Relaxed crystal structures

Cd2(AsO4)F (C2/c), relaxed in r2SCAN:
{"group": "C2/c", "cell": {"a": 14.292, "b": 6.871, "c": 10.762, "beta": 120.63}, "sites": [["Cd", "8f", 0.0513, 0.2414, 0.4892], ["Cd", "8f", 0.153, 0.3949, 0.8477], ["As", "8f", 0.1771, 0.0929, 0.3073], ["O", "8f", 0.0824, 0.0332, 0.1365], ["O", "8f", 0.1304, 0.2872, 0.3564], ["O", "8f", 0.1937, 0.0878, 0.9229], ["O", "8f", 0.2049, 0.3509, 0.6845], ["F", "8f", 0.0115, 0.4155, 0.8894]]}

AgTiO(AsO4) (Pna21), relaxed in r2SCAN:
{"group": "Pna2_1", "cell": {"a": 12.779, "b": 6.449, "c": 10.67}, "sites": [["Ag", "4a", 0.3281, 0.8326, 0.67], ["Ag", "4a", 0.1159, 0.7486, 0.8491], ["Ti", "4a", 0.3731, 0.5551, -0.0509], ["Ti", "4a", 0.2129, 0.31, 0.7272], ["As", "4a", 0.4713, 0.3365, 0.6815], ["As", "4a", 0.186, 0.5606, 0.4539], ["O", "4a", 0.4684, 0.5511, 0.7719], ["O", "4a", 0.4845, 0.3956, 0.5276], ["O", "4a", 0.3588, 0.2013, 0.6958], ["O", "4a", 0.5646, 0.1635, 0.7281], ["O", "4a", 0.249, 1.0084, 0.3432], ["O", "4a", 0.1893, 0.0946, 0.5927], ["O", "4a", 0.1222, 0.3526, 0.3985], ["O", "4a", 0.1016, 0.7586, 0.4605], ["O", "4a", 0.2911, 0.5961, 0.3592], ["O", "4a", 0.2369, 0.5304, 0.5992]]}

AgTiO(AsO4) (P21/c), relaxed in r2SCAN:
{"group": "P2_1/a", "cell": {"a": 7.292, "b": 8.869, "c": 6.808, "beta": 115.05}, "sites": [["Ag", "4e", 0.2334, 0.4239, 0.2463], ["Ti", "4e", 0.5203, 0.258, 0.7472], ["As", "4e", 0.7484, 0.4342, 0.25], ["O", "4e", 0.7492, 0.3116, 0.7475], ["O", "4e", 0.9097, 0.3155, 0.4373], ["O", "4e", 0.0849, 0.1776, 0.0516], ["O", "4e", 0.3831, 0.4607, 0.6466], ["O", "4e", 0.6153, 0.044, 0.8441]]}

B3AsS6 (Pa-3), relaxed in r2SCAN:
{"group": "Pa-3", "cell": {"a": 12.647}, "sites": [["As", "8c", 0.8157, 0.8157, 0.8157], ["B", "24d", 0.5197, 0.3752, 0.3384], ["S", "24d", 0.6257, 0.3408, 0.2488], ["S", "24d", 0.2937, 0.4525, 0.494]]}

B3AsSe6 (Pa-3), relaxed in r2SCAN:
{"group": "Pa-3", "cell": {"a": 13.264}, "sites": [["As", "8c", 0.8095, 0.8095, 0.8095], ["B", "24d", 0.5223, 0.3795, 0.3361], ["Se", "24d", 0.6294, 0.3477, 0.241], ["Se", "24d", 0.2925, 0.4513, 0.5008]]}

B3AsSe3S3 (Pa-3), relaxed in r2SCAN:
{"group": "Pa-3", "cell": {"a": 12.987}, "sites": [["As", "8c", 0.8125, 0.8125, 0.8125], ["B", "24d", 0.5176, 0.3819, 0.3396], ["Se", "24d", 0.6271, 0.3487, 0.2425], ["S", "24d", 0.2995, 0.449, 0.4967]]}

B3AsSe6 (R-3), relaxed in r2SCAN:
{"group": "R-3", "cell": {"a": 14.407, "c": 10.1}, "sites": [["As", "6c", 0, 0, 0.7902], ["B", "18f", 0.1005, 0.2579, 0.7744], ["Se", "18f", -0.0091, 0.1417, 0.674], ["Se", "18f", 0.2098, 0.2618, 0.895]]}

B3AsSe6 (P31m), relaxed in r2SCAN:
{"group": "P31m", "cell": {"a": 5.941, "c": 7.061}, "sites": [["Se", "3c", 0.6655, 0, 0], ["B", "3c", 0.3341, 0, 0.1275], ["Se", "3c", 0.3637, 0, 0.4051], ["As", "1a", 0, 0, 0.5357]]}
